Relaxed structures from a DFT study of interstitial O at the coincidence interface of RhAl(110) with O-terminated α-quartz SiO2(0001)

They can include metastable forms and reference structures, such as a clean host or a free molecule. Learned potentials proposed many of the starting structures, and made any amorphous part.

A slab (Al61O73Rh61Si30, net moment 1.9 μB), relaxed in r2SCAN with the first 38 atoms held:
225
Lattice="0 8.4245 0 -14.8926 0 0 0 0 36.87" pbc="T T F"
Si -5.125 2.963 15.341
Si -7.641 7.001 15.289
Si -2.621 7.114 15.312
Si -10.2 2.523 15.372
Si -0.187 2.791 15.373
Si -12.622 6.789 15.406
O -1.437 8.027 15.895
O -3.936 3.695 16.121
O -11.61 2.44 16.175
O -14.025 6.661 16.205
O -8.972 6.839 16.205
O -6.437 7.47 16.239
O -1.427 2.673 16.416
O -6.325 2.757 16.416
O -9.073 2.814 16.507
O -14.063 3.468 16.507
O -3.625 6.866 16.564
O -11.574 7.216 16.624
Al -0.347 7.653 17.193
Al -12.498 3.417 17.413
Al -9.851 7.687 17.483
Al -3.614 3.521 17.828
Al -6.742 3.625 17.899
Al -0.682 3.595 17.859
Al -6.664 7.776 17.946
Al -9.608 3.59 18.023
Al -3.731 7.873 18.018
Rh -2.101 1.332 18.122
Al -12.581 7.77 18.12
Rh -14.122 1.272 18.214
Rh -8.294 1.284 18.189
Rh -11.154 1.368 18.217
Rh -5.258 1.433 18.183
Rh -11.219 5.459 18.215
Rh -14.065 5.607 18.196
Rh -8.239 5.644 18.19
Rh -5.18 5.597 18.221
Rh -2.212 5.625 18.195
O -2.747 1.036 6.501
O -8.439 1.499 6.645
O -6.134 5.409 6.629
O -11.153 5.582 6.607
O -4.1 1.056 6.682
O -13.623 1.512 6.816
O -1.943 4.701 6.779
O -10.153 6.41 7.568
O -5.232 6.354 7.576
O -12.613 2.352 7.749
O -7.538 2.224 7.77
Si -8.526 0.997 8.18
Si -3.429 1.279 8.245
Si -6.108 5.149 8.224
Si -11.074 5.219 8.181
Si -2.044 4.264 8.332
Si -13.467 1.123 8.382
O -2.779 2.787 8.407
O -10.4 3.881 8.715
O -7.962 8.016 8.658
O -12.765 8.184 8.82
O -2.747 8.321 8.809
O -5.371 3.909 8.884
O -9.788 1.351 9.119
O -0.624 3.973 9.097
O -2.641 5.586 9.11
O -4.755 1.387 9.22
O -7.346 5.526 9.182
O -12.264 5.623 9.19
O -14.657 1.445 9.415
Si -10.3 2.714 9.815
Si -7.878 6.906 9.822
Si -2.873 7.041 9.808
Si -12.75 6.986 9.907
Si -5.293 2.706 9.957
Si -0.333 2.788 10.141
O -11.738 2.402 10.497
O -9.326 6.581 10.476
O -14.213 6.782 10.521
O -4.343 6.965 10.496
O -6.757 2.419 10.594
O -1.68 2.392 10.93
O -9.27 3.175 10.969
O -1.807 7.322 11.014
O -6.886 7.452 10.974
O -4.26 3.161 11.122
O -11.749 7.338 11.129
O -14.117 3.273 11.211
Si -5.421 7.315 11.645
Si -12.655 2.884 11.743
Si -7.828 2.985 11.664
Si -10.258 7.104 11.69
Si -0.36 7.159 11.691
Si -2.862 2.931 11.886
O -9.689 0.086 12.223
O -7.354 4.411 12.237
O -5.076 0.29 12.391
O -12.022 4.199 12.415
O -14.747 0.05 12.514
O -2.444 4.348 12.54
O -12.722 1.698 12.841
O -0.382 5.971 12.784
O -5.463 6.132 12.752
O -7.978 1.952 12.901
O -10.267 6.045 12.927
O -3.006 1.812 13.032
Si -8.833 0.705 13.44
Si -6.4 4.995 13.406
Si -13.698 0.652 13.589
Si -4.081 0.747 13.585
Si -11.129 4.848 13.581
Si -1.359 4.96 13.558
O -5.506 3.807 14.017
O -0.426 3.776 14.144
O -3.324 7.84 14.069
O -7.842 8.046 14.074
O -10.203 3.737 14.289
O -12.767 7.931 14.273
O -9.878 1.15 14.602
O -7.311 5.573 14.606
O -12.121 5.423 14.739
O -14.468 1.421 14.796
O -4.812 1.446 14.835
O -2.078 5.683 14.799
Al -0.719 1.443 20.143
Al -6.705 1.458 20.134
Al -3.686 1.469 20.082
Rh -2.2 3.541 20.117
Rh -14.126 3.568 20.132
Al -6.683 5.68 20.123
Al -3.692 5.667 20.148
Al -0.728 5.673 20.112
Al -9.658 1.449 20.172
Al -12.638 1.463 20.167
Rh -11.139 3.545 20.185
Rh -8.148 3.573 20.158
Rh -5.185 3.567 20.158
Al -12.631 5.651 20.188
Al -9.664 5.677 20.16
Rh -14.136 7.744 20.189
Rh -11.117 7.768 20.183
Rh -8.161 7.779 20.185
Rh -5.186 7.796 20.161
Rh -2.22 7.8 20.169
Al -12.636 3.562 22.221
Al -9.657 3.568 22.227
Al -6.66 3.569 22.23
Al -3.696 3.564 22.208
Al -0.712 3.566 22.193
Rh -2.207 5.668 22.244
Al -12.634 7.779 22.216
Al -9.637 7.78 22.244
Al -6.682 7.786 22.223
Al -3.688 7.791 22.212
Al -0.73 7.781 22.228
Rh -14.125 1.46 22.256
Rh -11.144 1.461 22.285
Rh -8.162 1.48 22.276
Rh -5.181 1.463 22.26
Rh -2.211 1.482 22.261
Rh -14.13 5.674 22.267
Rh -11.138 5.677 22.274
Rh -8.157 5.671 22.272
Rh -5.186 5.686 22.258
Rh -14.119 3.577 24.326
Rh -11.142 3.58 24.348
Rh -5.184 3.573 24.344
Rh -2.207 3.58 24.332
Al -12.632 5.683 24.348
Al -3.696 5.678 24.345
Al -0.72 5.686 24.35
Rh -14.121 7.793 24.329
Rh -11.138 7.787 24.345
Rh -5.189 7.782 24.349
Rh -2.216 7.796 24.331
Al -12.644 1.47 24.371
Al -9.66 1.473 24.367
Al -6.655 1.471 24.371
Al -3.689 1.474 24.38
Al -0.732 1.471 24.366
Rh -8.161 3.575 24.355
Al -9.646 5.679 24.362
Al -6.677 5.677 24.361
Rh -8.161 7.793 24.351
Rh -14.134 1.462 26.428
Rh -11.146 1.474 26.427
Rh -8.169 1.469 26.416
Al -0.685 3.57 26.433
Rh -14.101 5.704 26.39
Rh -11.139 5.682 26.416
Rh -8.17 5.681 26.428
Rh -5.194 5.653 26.417
Rh -2.213 5.7 26.384
Rh -5.178 1.484 26.467
Rh -2.206 1.479 26.463
Al -12.634 3.577 26.469
Al -9.657 3.576 26.486
Al -6.68 3.574 26.491
Al -3.687 3.57 26.478
Al -12.614 7.798 26.453
Al -9.661 7.788 26.482
Al -6.678 7.784 26.47
Al -3.719 7.795 26.457
Al -0.713 7.814 26.46
Rh -14.107 3.675 28.438
Rh -2.148 3.73 28.442
Rh -5.219 7.756 28.45
Rh -11.153 3.56 28.476
Rh -8.173 3.561 28.484
Rh -5.158 3.64 28.514
Rh -14.102 7.714 28.468
Rh -2.202 7.7 28.453
Rh -11.154 7.802 28.473
Rh -8.173 7.785 28.473
Al -12.776 1.483 28.648
Al -9.672 1.463 28.619
Al -6.692 1.46 28.587
Al -12.598 5.68 28.637
Al -9.676 5.682 28.628
Al -6.685 5.669 28.629
Al -3.711 5.724 28.619
Al -0.676 5.696 28.583
Al -3.598 1.349 28.767
Rh -0.695 1.535 28.87
O -4.357 2.101 30.24
Al -0.731 8.149 30.333
Al -3.277 3.431 30.461

A slab (Al61O73Rh61Si30, net moment 1.9 μB), relaxed in r2SCAN with the first 38 atoms held:
225
Lattice="0 8.4245 0 -14.8926 0 0 0 0 36.87" pbc="T T F"
Si -5.125 2.963 15.341
Si -7.641 7.001 15.289
Si -2.621 7.114 15.312
Si -10.2 2.523 15.372
Si -0.187 2.791 15.373
Si -12.622 6.789 15.406
O -1.437 8.027 15.895
O -3.936 3.695 16.121
O -11.61 2.44 16.175
O -14.025 6.661 16.205
O -8.972 6.839 16.205
O -6.437 7.47 16.239
O -1.427 2.673 16.416
O -6.325 2.757 16.416
O -9.073 2.814 16.507
O -14.063 3.468 16.507
O -3.625 6.866 16.564
O -11.574 7.216 16.624
Al -0.347 7.653 17.193
Al -12.498 3.417 17.413
Al -9.851 7.687 17.483
Al -3.614 3.521 17.828
Al -6.742 3.625 17.899
Al -0.682 3.595 17.859
Al -6.664 7.776 17.946
Al -9.608 3.59 18.023
Al -3.731 7.873 18.018
Rh -2.101 1.332 18.122
Al -12.581 7.77 18.12
Rh -14.122 1.272 18.214
Rh -8.294 1.284 18.189
Rh -11.154 1.368 18.217
Rh -5.258 1.433 18.183
Rh -11.219 5.459 18.215
Rh -14.065 5.607 18.196
Rh -8.239 5.644 18.19
Rh -5.18 5.597 18.221
Rh -2.212 5.625 18.195
O -2.748 1.039 6.5
O -8.438 1.5 6.645
O -6.134 5.41 6.629
O -11.153 5.582 6.605
O -4.101 1.058 6.681
O -13.62 1.516 6.816
O -1.946 4.701 6.779
O -10.154 6.411 7.566
O -5.233 6.355 7.577
O -7.537 2.225 7.77
O -12.613 2.356 7.751
Si -8.526 0.998 8.18
Si -3.429 1.28 8.244
Si -11.076 5.22 8.179
Si -6.109 5.15 8.224
Si -2.046 4.265 8.332
Si -13.466 1.126 8.382
O -2.78 2.788 8.408
O -10.402 3.883 8.716
O -7.963 8.017 8.659
O -12.764 8.188 8.822
O -2.747 8.323 8.809
O -5.371 3.91 8.883
O -9.788 1.353 9.117
O -0.625 3.975 9.097
O -2.642 5.587 9.11
O -4.756 1.387 9.218
O -7.347 5.527 9.182
O -12.266 5.626 9.187
O -14.659 1.447 9.413
Si -10.3 2.716 9.815
Si -7.879 6.906 9.822
Si -2.875 7.043 9.808
Si -12.751 6.988 9.906
Si -5.294 2.706 9.956
Si -0.334 2.79 10.14
O -11.738 2.402 10.497
O -9.327 6.581 10.476
O -14.214 6.785 10.52
O -4.345 6.967 10.496
O -6.757 2.419 10.594
O -1.68 2.394 10.93
O -9.271 3.176 10.968
O -1.81 7.322 11.015
O -6.888 7.451 10.975
O -4.26 3.16 11.121
O -11.75 7.337 11.13
O -14.117 3.274 11.21
Si -5.422 7.315 11.645
Si -12.656 2.884 11.743
Si -7.829 2.985 11.664
Si -10.259 7.103 11.69
Si -0.361 7.159 11.69
Si -2.863 2.931 11.886
O -9.689 0.086 12.223
O -7.355 4.411 12.238
O -5.078 0.289 12.392
O -12.022 4.199 12.416
O -14.749 0.049 12.515
O -2.446 4.347 12.542
O -12.724 1.697 12.839
O -0.383 5.969 12.781
O -5.463 6.131 12.751
O -7.978 1.951 12.9
O -10.267 6.045 12.926
O -3.006 1.81 13.031
Si -8.834 0.704 13.44
Si -6.4 4.995 13.406
Si -13.699 0.651 13.589
Si -4.081 0.746 13.585
Si -11.129 4.848 13.582
Si -1.36 4.96 13.558
O -5.506 3.806 14.016
O -0.426 3.775 14.144
O -3.325 7.839 14.069
O -7.843 8.046 14.074
O -10.203 3.737 14.289
O -12.767 7.931 14.273
O -9.878 1.15 14.602
O -7.311 5.573 14.606
O -12.121 5.423 14.739
O -14.468 1.421 14.797
O -4.811 1.446 14.836
O -2.077 5.684 14.799
Al -0.717 1.442 20.143
Al -6.706 1.459 20.133
Al -3.685 1.469 20.081
Rh -2.198 3.54 20.117
Rh -14.125 3.567 20.134
Al -6.684 5.681 20.122
Al -3.69 5.667 20.148
Al -0.726 5.673 20.113
Al -9.66 1.45 20.172
Al -12.637 1.463 20.169
Rh -11.141 3.545 20.186
Rh -8.149 3.574 20.157
Rh -5.184 3.567 20.155
Al -12.632 5.651 20.189
Al -9.666 5.678 20.16
Rh -14.134 7.744 20.192
Rh -11.118 7.768 20.184
Rh -8.163 7.78 20.183
Rh -5.186 7.796 20.159
Rh -2.218 7.8 20.169
Al -12.637 3.562 22.229
Al -9.663 3.568 22.225
Al -6.661 3.571 22.223
Al -3.694 3.564 22.205
Al -0.709 3.565 22.196
Rh -2.205 5.667 22.246
Al -12.632 7.778 22.22
Al -9.638 7.782 22.246
Al -6.685 7.788 22.218
Al -3.687 7.791 22.21
Al -0.727 7.778 22.229
Rh -14.122 1.458 22.26
Rh -11.143 1.462 22.29
Rh -8.166 1.482 22.275
Rh -5.181 1.464 22.254
Rh -2.208 1.479 22.263
Rh -14.128 5.672 22.272
Rh -11.14 5.678 22.278
Rh -8.16 5.673 22.269
Rh -5.186 5.687 22.251
Rh -14.122 3.574 24.338
Rh -8.169 3.582 24.345
Rh -5.186 3.573 24.33
Rh -2.203 3.579 24.334
Al -6.679 5.685 24.35
Al -3.695 5.677 24.34
Rh -14.118 7.789 24.334
Rh -5.188 7.787 24.334
Rh -2.211 7.787 24.335
Al -12.641 1.47 24.378
Al -9.652 1.474 24.384
Al -6.664 1.472 24.362
Al -3.693 1.472 24.373
Al -0.722 1.469 24.36
Rh -11.142 3.579 24.355
Al -12.632 5.68 24.357
Al -9.651 5.683 24.363
Al -0.717 5.679 24.357
Rh -11.137 7.788 24.352
Rh -8.162 7.796 24.351
Rh -14.133 1.458 26.432
Rh -11.146 1.475 26.439
Rh -8.157 1.475 26.43
Rh -2.196 1.468 26.444
Al -6.712 3.578 26.44
Rh -14.104 5.694 26.402
Rh -11.136 5.682 26.425
Rh -8.174 5.696 26.425
Rh -5.197 5.668 26.384
Rh -2.208 5.678 26.403
Al -3.72 7.792 26.437
Rh -5.187 1.496 26.457
Al -12.638 3.576 26.481
Al -9.657 3.577 26.492
Al -3.676 3.571 26.453
Al -0.706 3.56 26.476
Al -12.611 7.794 26.462
Al -9.653 7.798 26.493
Al -6.674 7.801 26.465
Al -0.705 7.803 26.464
Rh -5.216 3.733 28.423
Rh -5.201 7.722 28.431
Rh -11.15 3.562 28.485
Rh -8.15 3.557 28.476
Rh -14.117 3.667 28.46
Rh -2.244 3.663 28.509
Rh -14.1 7.692 28.476
Rh -2.203 7.691 28.451
Rh -11.143 7.804 28.482
Rh -8.139 7.832 28.484
Al -3.604 1.348 28.625
Al -12.773 1.473 28.647
Al -9.653 1.477 28.624
Al -12.593 5.673 28.643
Al -9.654 5.692 28.627
Al -6.72 5.71 28.62
Al -3.702 5.726 28.611
Al -0.702 5.661 28.594
Al -6.517 1.492 28.77
Rh -0.689 1.505 28.853
O -4.857 2.013 29.921
Al -0.73 8.124 30.336
Al -3.712 3.355 30.398

A slab (Al61O73Rh61Si30, net moment 1.8 μB), relaxed in r2SCAN with the first 38 atoms held:
225
Lattice="0 8.4245 0 -14.8926 0 0 0 0 36.87" pbc="T T F"
Si -5.125 2.963 15.341
Si -7.641 7.001 15.289
Si -2.621 7.114 15.312
Si -10.2 2.523 15.372
Si -0.187 2.791 15.373
Si -12.622 6.789 15.406
O -1.437 8.027 15.895
O -3.936 3.695 16.121
O -11.61 2.44 16.175
O -14.025 6.661 16.205
O -8.972 6.839 16.205
O -6.437 7.47 16.239
O -1.427 2.673 16.416
O -6.325 2.757 16.416
O -9.073 2.814 16.507
O -14.063 3.468 16.507
O -3.625 6.866 16.564
O -11.574 7.216 16.624
Al -0.347 7.653 17.193
Al -12.498 3.417 17.413
Al -9.851 7.687 17.483
Al -3.614 3.521 17.828
Al -6.742 3.625 17.899
Al -0.682 3.595 17.859
Al -6.664 7.776 17.946
Al -9.608 3.59 18.023
Al -3.731 7.873 18.018
Rh -2.101 1.332 18.122
Al -12.581 7.77 18.12
Rh -14.122 1.272 18.214
Rh -8.294 1.284 18.189
Rh -11.154 1.368 18.217
Rh -5.258 1.433 18.183
Rh -11.219 5.459 18.215
Rh -14.065 5.607 18.196
Rh -8.239 5.644 18.19
Rh -5.18 5.597 18.221
Rh -2.212 5.625 18.195
O -5.846 6.014 6.226
O -2.731 1.045 6.5
O -6.633 4.816 6.553
O -11.149 5.575 6.605
O -4.083 1.052 6.691
O -8.402 1.531 6.672
O -13.614 1.511 6.812
O -1.954 4.699 6.771
O -5.285 6.303 7.556
O -10.147 6.405 7.562
O -12.605 2.351 7.746
O -7.522 2.24 7.822
Si -6.214 5.046 8.139
Si -8.516 1.004 8.199
Si -11.071 5.218 8.18
Si -3.423 1.288 8.256
Si -2.043 4.274 8.319
Si -13.465 1.126 8.38
O -2.784 2.795 8.416
O -10.398 3.88 8.718
O -7.956 8.014 8.654
O -12.766 8.187 8.822
O -2.74 8.33 8.813
O -5.386 3.92 8.893
O -9.788 1.349 9.124
O -0.625 3.981 9.093
O -2.643 5.592 9.108
O -4.758 1.391 9.219
O -7.37 5.517 9.158
O -12.259 5.627 9.188
O -14.658 1.453 9.409
Si -10.301 2.714 9.819
Si -7.879 6.895 9.815
Si -2.87 7.045 9.808
Si -12.749 6.988 9.907
Si -5.294 2.71 9.96
Si -0.334 2.797 10.135
O -11.739 2.402 10.497
O -9.329 6.583 10.472
O -14.211 6.78 10.522
O -4.34 6.974 10.494
O -6.756 2.416 10.601
O -1.678 2.396 10.929
O -9.27 3.174 10.971
O -1.805 7.323 11.016
O -6.885 7.434 10.966
O -4.259 3.166 11.12
O -11.748 7.341 11.13
O -14.117 3.278 11.207
Si -5.419 7.311 11.642
Si -12.658 2.886 11.743
Si -7.829 2.985 11.669
Si -10.258 7.105 11.689
Si -0.358 7.158 11.692
Si -2.861 2.932 11.885
O -9.686 0.087 12.221
O -7.355 4.413 12.237
O -5.085 0.286 12.393
O -12.021 4.201 12.414
O -14.745 0.049 12.514
O -2.445 4.346 12.544
O -5.459 6.128 12.749
O -12.725 1.701 12.841
O -0.381 5.969 12.784
O -7.978 1.953 12.906
O -10.265 6.045 12.925
O -3.009 1.807 13.024
Si -8.834 0.705 13.442
Si -6.398 4.995 13.406
Si -13.698 0.652 13.59
Si -4.084 0.744 13.583
Si -11.128 4.848 13.581
Si -1.359 4.96 13.559
O -5.507 3.805 14.016
O -0.425 3.775 14.144
O -3.326 7.839 14.069
O -7.843 8.045 14.074
O -10.203 3.736 14.287
O -12.766 7.932 14.273
O -9.88 1.149 14.603
O -7.31 5.574 14.605
O -12.12 5.424 14.738
O -14.468 1.42 14.797
O -4.812 1.447 14.834
O -2.076 5.683 14.8
Al -0.718 1.443 20.142
Al -6.706 1.46 20.132
Al -3.685 1.471 20.08
Rh -2.2 3.542 20.118
Rh -14.126 3.568 20.134
Al -6.683 5.682 20.123
Al -3.691 5.668 20.149
Al -0.728 5.674 20.113
Al -9.66 1.449 20.17
Al -12.637 1.463 20.166
Rh -11.141 3.545 20.185
Rh -8.149 3.574 20.157
Rh -5.185 3.569 20.158
Al -12.632 5.651 20.189
Al -9.666 5.677 20.16
Rh -14.135 7.744 20.19
Rh -11.118 7.767 20.184
Rh -8.162 7.779 20.183
Rh -5.186 7.797 20.161
Rh -2.221 7.8 20.171
Al -12.636 3.562 22.226
Al -9.662 3.568 22.226
Al -6.661 3.572 22.226
Al -3.695 3.566 22.209
Al -0.712 3.566 22.196
Rh -2.207 5.667 22.248
Al -12.634 7.777 22.219
Al -9.638 7.78 22.245
Al -6.685 7.788 22.221
Al -3.689 7.792 22.214
Al -0.728 7.778 22.229
Rh -14.122 1.458 22.255
Rh -11.145 1.46 22.287
Rh -8.165 1.481 22.271
Rh -5.182 1.466 22.255
Rh -2.211 1.481 22.262
Rh -14.13 5.672 22.27
Rh -11.139 5.677 22.277
Rh -8.159 5.672 22.27
Rh -5.187 5.691 22.259
Al -0.717 1.469 24.346
Rh -14.12 3.575 24.333
Rh -8.168 3.575 24.346
Rh -5.186 3.58 24.34
Rh -2.205 3.584 24.34
Al -3.697 5.678 24.346
Rh -14.121 7.787 24.333
Rh -11.138 7.785 24.349
Rh -8.161 7.795 24.35
Rh -5.19 7.79 24.35
Rh -2.213 7.785 24.337
Al -12.64 1.468 24.372
Al -9.659 1.471 24.371
Al -6.667 1.473 24.356
Al -3.691 1.476 24.365
Rh -11.143 3.578 24.355
Al -12.633 5.679 24.354
Al -9.648 5.68 24.363
Al -6.681 5.682 24.355
Al -0.718 5.68 24.355
Rh -14.131 1.455 26.422
Rh -11.145 1.472 26.433
Rh -8.166 1.47 26.421
Rh -5.188 1.503 26.435
Rh -2.184 1.477 26.423
Rh -14.107 5.695 26.4
Rh -11.138 5.679 26.421
Rh -8.167 5.685 26.421
Rh -5.198 5.654 26.42
Rh -2.216 5.675 26.412
Al -12.639 3.573 26.479
Al -9.654 3.576 26.491
Al -6.706 3.577 26.47
Al -3.693 3.573 26.48
Al -0.691 3.564 26.466
Al -12.611 7.793 26.458
Al -9.657 7.788 26.486
Al -6.678 7.79 26.482
Al -3.72 7.795 26.45
Al -0.712 7.803 26.472
Rh -11.15 3.556 28.48
Rh -8.161 3.575 28.487
Rh -14.123 3.668 28.46
Rh -2.216 3.659 28.521
Rh -14.098 7.688 28.474
Rh -2.209 7.699 28.466
Rh -11.148 7.797 28.477
Rh -8.167 7.787 28.478
Rh -5.2 7.802 28.459
Al -3.578 1.4 28.555
Al -12.767 1.474 28.639
Al -9.656 1.467 28.63
Al -6.695 1.461 28.649
Rh -5.2 3.56 28.552
Al -12.594 5.666 28.644
Al -9.665 5.678 28.631
Al -6.686 5.691 28.65
Al -3.739 5.74 28.562
Al -0.702 5.668 28.603
Rh -0.672 1.5 28.839
Al -0.713 8.132 30.34
Al -3.681 3.571 30.367

A slab (Al61O72Rh61Si30, net moment 0.3 μB), relaxed in r2SCAN with the first 38 atoms held:
224
Lattice="0 8.4245 0 -14.8926 0 0 0 0 36.87" pbc="T T F"
Si -5.125 2.963 15.341
Si -7.641 7.001 15.289
Si -2.621 7.114 15.312
Si -10.2 2.523 15.372
Si -0.187 2.791 15.373
Si -12.622 6.789 15.406
O -1.437 8.027 15.895
O -3.936 3.695 16.121
O -11.61 2.44 16.175
O -14.025 6.661 16.205
O -8.972 6.839 16.205
O -6.437 7.47 16.239
O -1.427 2.673 16.416
O -6.325 2.757 16.416
O -9.073 2.814 16.507
O -14.063 3.468 16.507
O -3.625 6.866 16.564
O -11.574 7.216 16.624
Al -0.347 7.653 17.193
Al -12.498 3.417 17.413
Al -9.851 7.687 17.483
Al -3.614 3.521 17.828
Al -6.742 3.625 17.899
Al -0.682 3.595 17.859
Al -6.664 7.776 17.946
Al -9.608 3.59 18.023
Al -3.731 7.873 18.018
Rh -2.101 1.332 18.122
Al -12.581 7.77 18.12
Rh -14.122 1.272 18.214
Rh -8.294 1.284 18.189
Rh -11.154 1.368 18.217
Rh -5.258 1.433 18.183
Rh -11.219 5.459 18.215
Rh -14.065 5.607 18.196
Rh -8.239 5.644 18.19
Rh -5.18 5.597 18.221
Rh -2.212 5.625 18.195
O -2.794 1.014 6.49
O -8.506 1.401 6.618
O -6.516 4.871 6.603
O -11.167 5.578 6.604
O -4.144 1.044 6.688
O -13.652 1.498 6.828
O -1.986 4.705 6.794
O -10.157 6.401 7.543
O -7.558 2.133 7.675
O -12.63 2.337 7.75
O -5.203 6.464 7.879
Si -6.107 5.163 8.14
Si -8.55 0.939 8.171
Si -3.456 1.258 8.244
Si -11.062 5.206 8.176
Si -13.475 1.106 8.392
O -2.776 2.763 8.389
Si -2.062 4.241 8.359
O -10.393 3.862 8.699
O -7.983 7.973 8.668
O -5.36 3.914 8.848
O -12.766 8.168 8.822
O -2.755 8.313 8.806
O -9.786 1.339 9.126
O -0.623 3.949 9.082
O -2.628 5.572 9.123
O -4.759 1.39 9.237
O -7.329 5.491 9.188
O -12.241 5.612 9.196
O -14.654 1.427 9.439
Si -10.295 2.707 9.812
Si -7.856 6.856 9.826
Si -2.884 7.036 9.807
Si -5.299 2.738 9.931
Si -12.733 6.973 9.912
Si -0.334 2.779 10.145
O -11.739 2.405 10.492
O -9.31 6.549 10.495
O -14.188 6.755 10.538
O -6.759 2.439 10.583
O -4.304 6.97 10.574
O -1.686 2.404 10.934
O -9.278 3.174 10.972
O -1.781 7.322 10.988
O -6.881 7.44 10.979
O -4.266 3.18 11.112
O -11.731 7.337 11.128
O -14.118 3.275 11.212
Si -12.653 2.886 11.74
Si -7.828 2.991 11.656
Si -10.242 7.095 11.691
Si -0.351 7.153 11.685
Si -5.426 7.314 11.667
Si -2.879 2.938 11.882
O -9.681 0.082 12.224
O -7.37 4.414 12.25
O -5.11 0.292 12.424
O -12.021 4.201 12.417
O -14.739 0.046 12.511
O -2.454 4.347 12.553
O -12.721 1.703 12.843
O -0.39 5.975 12.791
O -5.475 6.137 12.784
O -7.974 1.954 12.895
O -10.269 6.052 12.944
O -3.022 1.814 13.025
Si -8.827 0.708 13.435
Si -6.411 4.992 13.414
Si -13.695 0.653 13.586
Si -4.089 0.747 13.589
Si -11.131 4.849 13.584
Si -1.365 4.961 13.561
O -5.515 3.8 14.02
O -0.428 3.779 14.149
O -3.32 7.843 14.071
O -7.841 8.048 14.08
O -10.206 3.74 14.296
O -12.766 7.935 14.28
O -9.872 1.152 14.603
O -7.318 5.564 14.625
O -12.125 5.419 14.746
O -14.467 1.421 14.798
O -2.076 5.681 14.811
O -4.798 1.444 14.858
Al -0.718 1.442 20.141
Al -6.706 1.459 20.131
Al -3.685 1.47 20.08
Rh -2.199 3.541 20.117
Rh -14.126 3.568 20.134
Al -6.683 5.681 20.123
Al -3.691 5.667 20.148
Al -0.728 5.673 20.113
Al -9.66 1.449 20.169
Al -12.637 1.462 20.166
Rh -11.141 3.545 20.185
Rh -8.148 3.574 20.157
Rh -5.184 3.569 20.158
Al -12.631 5.65 20.189
Al -9.666 5.676 20.159
Rh -14.135 7.743 20.189
Rh -11.118 7.768 20.184
Rh -8.162 7.778 20.183
Rh -5.186 7.796 20.161
Rh -2.22 7.8 20.171
Al -12.636 3.561 22.226
Al -9.661 3.567 22.226
Al -6.66 3.571 22.226
Al -3.695 3.566 22.209
Al -0.712 3.566 22.196
Rh -2.207 5.667 22.248
Al -12.633 7.776 22.218
Al -9.638 7.78 22.245
Al -6.684 7.787 22.221
Al -3.688 7.791 22.214
Al -0.727 7.777 22.228
Rh -14.122 1.458 22.255
Rh -11.144 1.46 22.287
Rh -8.165 1.48 22.271
Rh -5.181 1.465 22.255
Rh -2.21 1.48 22.262
Rh -14.129 5.672 22.27
Rh -11.139 5.676 22.277
Rh -8.159 5.671 22.27
Rh -5.186 5.69 22.259
Al -0.717 1.468 24.346
Rh -14.12 3.574 24.333
Rh -8.168 3.575 24.346
Rh -5.186 3.58 24.34
Rh -2.205 3.583 24.34
Al -3.697 5.677 24.346
Rh -14.12 7.786 24.333
Rh -11.138 7.785 24.349
Rh -8.161 7.794 24.35
Rh -5.19 7.79 24.35
Rh -2.213 7.784 24.337
Al -12.64 1.468 24.372
Al -9.659 1.471 24.371
Al -6.666 1.473 24.356
Al -3.691 1.476 24.365
Rh -11.142 3.578 24.355
Al -12.633 5.679 24.354
Al -9.647 5.679 24.363
Al -6.681 5.681 24.355
Al -0.718 5.68 24.355
Rh -14.131 1.454 26.422
Rh -11.144 1.471 26.433
Rh -8.165 1.469 26.421
Rh -5.188 1.502 26.435
Rh -2.184 1.476 26.423
Rh -14.107 5.695 26.4
Rh -11.138 5.678 26.421
Rh -8.166 5.684 26.421
Rh -5.197 5.654 26.42
Rh -2.216 5.674 26.412
Al -3.719 7.795 26.45
Al -12.639 3.573 26.479
Al -9.654 3.575 26.491
Al -6.706 3.576 26.47
Al -3.693 3.572 26.48
Al -0.691 3.564 26.465
Al -12.61 7.792 26.458
Al -9.656 7.787 26.486
Al -6.678 7.79 26.482
Al -0.712 7.802 26.472
Rh -11.15 3.555 28.48
Rh -8.161 3.574 28.487
Rh -14.122 3.667 28.46
Rh -2.216 3.658 28.521
Rh -14.098 7.688 28.474
Rh -2.209 7.698 28.466
Rh -11.147 7.796 28.477
Rh -8.167 7.787 28.478
Rh -5.2 7.801 28.459
Al -3.578 1.4 28.555
Al -12.767 1.473 28.639
Al -9.655 1.466 28.63
Al -6.695 1.46 28.649
Rh -5.2 3.559 28.551
Al -12.594 5.666 28.644
Al -9.665 5.677 28.631
Al -6.685 5.69 28.65
Al -3.739 5.739 28.561
Al -0.701 5.667 28.603
Rh -0.671 1.499 28.839
Al -0.712 8.131 30.34
Al -3.68 3.571 30.367
